Relaxed structures from a DFT study of WCl5 adsorbed on Si(111), with one H on each top Si atom

They can include metastable forms and reference structures, such as a clean host or a free molecule. Learned potentials proposed many of the starting structures, and made any amorphous part.

A slab (Cl5H18Si54W, net moment 1 μB), relaxed in r2SCAN+rVV10 with the first 27 atoms held:
78
Lattice="11.531 0 0 -5.7655 9.9862 0 0 0 31" pbc="T T F"
H 1.922 1.11 5
H 5.766 1.11 5
H 9.609 1.11 5
H 0 4.438 5
H 3.844 4.438 5
H 7.687 4.438 5
H -1.922 7.767 5
H 1.922 7.767 5
H 5.766 7.767 5
Si 1.922 1.11 6.496
Si 5.766 1.11 6.496
Si 9.609 1.11 6.496
Si 0 4.438 6.496
Si 3.844 4.438 6.496
Si 7.687 4.438 6.496
Si -1.922 7.767 6.496
Si 1.922 7.767 6.496
Si 5.766 7.767 6.496
Si 0 0 7.28
Si 3.844 0 7.28
Si 7.687 0 7.28
Si -1.922 3.329 7.28
Si 1.922 3.329 7.28
Si 5.766 3.329 7.28
Si -3.844 6.657 7.28
Si 0 6.657 7.28
Si 3.844 6.657 7.28
Si -1.92 3.329 9.629
Si 1.923 3.328 9.629
Si 5.766 3.329 9.629
Si -3.842 6.656 9.632
Si 0 6.656 9.629
Si 3.846 6.656 9.629
Si -5.763 9.985 9.628
Si -1.921 9.985 9.629
Si 1.923 9.985 9.624
Si 0.001 2.218 10.418
Si 3.845 2.218 10.418
Si 7.688 2.217 10.412
Si -1.921 5.548 10.425
Si 1.923 5.548 10.415
Si 5.766 5.548 10.425
Si -3.843 8.876 10.42
Si 0.002 8.877 10.413
Si 3.843 8.877 10.413
Si 0.003 2.216 12.769
Si 3.845 2.216 12.769
Si 7.689 2.215 12.759
Si -1.919 5.549 12.779
Si 1.924 5.548 12.765
Si 5.766 5.549 12.779
Si -3.842 8.876 12.772
Si 0.004 8.877 12.762
Si 3.844 8.877 12.761
Si 1.924 1.108 13.537
Si 5.769 1.109 13.53
Si 9.61 1.109 13.529
Si 0.006 4.435 13.531
Si 3.842 4.435 13.531
Si 7.689 4.43 13.526
Si -1.916 7.773 13.531
Si 1.923 7.768 13.528
Si 5.763 7.773 13.531
H 1.924 1.11 15.031
H 5.772 1.108 15.025
H 9.606 1.109 15.024
H 0.022 4.428 15.026
H 3.826 4.428 15.026
H 7.689 4.393 15.018
H -1.897 7.793 15.023
H 1.923 7.768 15.023
H 5.745 7.792 15.022
Cl -1.935 5.647 17.12
Cl 5.781 5.648 17.12
Cl -3.844 8.222 17.256
W 7.69 6.104 18.207
Cl 7.686 3.954 19.056
Cl -3.848 6.975 20.253

A slab (Cl5H18Si54W, net moment 1 μB), relaxed in r2SCAN+rVV10 with the first 27 atoms held:
78
Lattice="11.531 0 0 -5.7655 9.9862 0 0 0 31" pbc="T T F"
H 1.922 1.11 5
H 5.766 1.11 5
H 9.609 1.11 5
H 0 4.438 5
H 3.844 4.438 5
H 7.687 4.438 5
H -1.922 7.767 5
H 1.922 7.767 5
H 5.766 7.767 5
Si 1.922 1.11 6.496
Si 5.766 1.11 6.496
Si 9.609 1.11 6.496
Si 0 4.438 6.496
Si 3.844 4.438 6.496
Si 7.687 4.438 6.496
Si -1.922 7.767 6.496
Si 1.922 7.767 6.496
Si 5.766 7.767 6.496
Si 0 0 7.28
Si 3.844 0 7.28
Si 7.687 0 7.28
Si -1.922 3.329 7.28
Si 1.922 3.329 7.28
Si 5.766 3.329 7.28
Si -3.844 6.657 7.28
Si 0 6.657 7.28
Si 3.844 6.657 7.28
Si 3.844 0.006 9.626
Si -1.921 3.329 9.622
Si 1.924 3.329 9.636
Si 5.764 3.329 9.636
Si 0.008 6.656 9.626
Si 3.844 6.654 9.637
Si 7.68 6.657 9.626
Si 1.926 9.984 9.626
Si 5.762 9.984 9.627
Si -0.002 2.217 10.406
Si 3.845 2.222 10.441
Si 7.691 2.217 10.405
Si 1.927 5.544 10.44
Si 5.762 5.544 10.44
Si -1.921 5.553 10.386
Si -3.842 8.878 10.398
Si -0.001 8.878 10.397
Si 3.845 8.872 10.428
Si 7.698 2.217 12.749
Si -1.921 5.559 12.721
Si -3.838 8.878 12.74
Si -0.005 8.877 12.737
Si -0.007 2.217 12.751
Si 3.845 2.196 12.812
Si 1.902 5.553 12.809
Si 5.787 5.552 12.809
Si 3.845 8.871 12.784
Si 1.897 1.097 13.53
Si 5.795 1.096 13.529
Si 9.611 1.108 13.53
Si -0.034 4.431 13.517
Si 3.845 4.434 13.518
Si 7.724 4.429 13.517
Si -1.921 7.768 13.51
Si 1.903 7.784 13.536
Si 5.786 7.783 13.538
H 1.84 1.058 15.02
H 5.855 1.054 15.018
H 9.611 1.126 15.024
H -0.118 4.427 15.002
H 7.808 4.424 15.002
H -1.919 7.76 15.005
H 1.83 7.83 15.025
H 5.856 7.827 15.027
H 3.846 4.415 15.064
Cl 3.862 2.235 16.736
Cl 3.83 6.646 16.666
Cl 1.529 4.432 17.161
W 3.846 4.447 17.213
Cl 6.163 4.469 17.163
Cl 3.845 4.478 19.45

A slab (Cl5H18Si54W, net moment 1 μB), relaxed in r2SCAN+rVV10 with the first 27 atoms held:
78
Lattice="11.531 0 0 -5.7655 9.9862 0 0 0 31" pbc="T T F"
H 1.922 1.11 5
H 5.766 1.11 5
H 9.609 1.11 5
H 0 4.438 5
H 3.844 4.438 5
H 7.687 4.438 5
H -1.922 7.767 5
H 1.922 7.767 5
H 5.766 7.767 5
Si 1.922 1.11 6.496
Si 5.766 1.11 6.496
Si 9.609 1.11 6.496
Si 0 4.438 6.496
Si 3.844 4.438 6.496
Si 7.687 4.438 6.496
Si -1.922 7.767 6.496
Si 1.922 7.767 6.496
Si 5.766 7.767 6.496
Si 0 0 7.28
Si 3.844 0 7.28
Si 7.687 0 7.28
Si -1.922 3.329 7.28
Si 1.922 3.329 7.28
Si 5.766 3.329 7.28
Si -3.844 6.657 7.28
Si 0 6.657 7.28
Si 3.844 6.657 7.28
Si 0.002 -0.001 9.625
Si -1.92 3.329 9.629
Si 1.924 3.329 9.629
Si 5.767 3.328 9.629
Si -3.841 6.655 9.629
Si 0.002 6.657 9.631
Si 3.845 6.656 9.629
Si -1.919 9.985 9.629
Si 1.923 9.984 9.629
Si 0.002 2.217 10.413
Si 3.845 2.219 10.418
Si 7.689 2.218 10.415
Si -1.921 5.547 10.424
Si 1.923 5.547 10.421
Si 5.766 5.547 10.418
Si -3.843 8.877 10.412
Si 0.001 8.876 10.424
Si 3.846 8.877 10.413
Si 0.004 2.216 12.761
Si 3.845 2.219 12.769
Si 7.691 2.217 12.766
Si -1.918 5.544 12.779
Si 1.925 5.546 12.773
Si 5.766 5.546 12.769
Si -3.843 8.877 12.76
Si 0.005 8.875 12.778
Si 3.849 8.876 12.761
Si 1.924 1.107 13.53
Si 5.768 1.112 13.531
Si 9.613 1.107 13.527
Si 0.006 4.43 13.531
Si 3.845 4.437 13.537
Si 7.687 4.435 13.531
Si -1.925 7.769 13.526
Si 1.932 7.766 13.531
Si 5.769 7.767 13.53
H 1.921 1.104 15.024
H 5.77 1.129 15.026
H 9.613 1.107 15.023
H 0.013 4.404 15.023
H 3.848 4.436 15.032
H 7.673 4.425 15.026
H -1.955 7.787 15.019
H 1.958 7.773 15.023
H 5.77 7.771 15.025
Cl -1.82 5.51 17.127
Cl 0.086 8.813 17.125
Cl 1.365 5.874 17.238
W -0.461 6.929 18.21
Cl -2.316 7.999 19.08
Cl 0.308 6.48 20.248
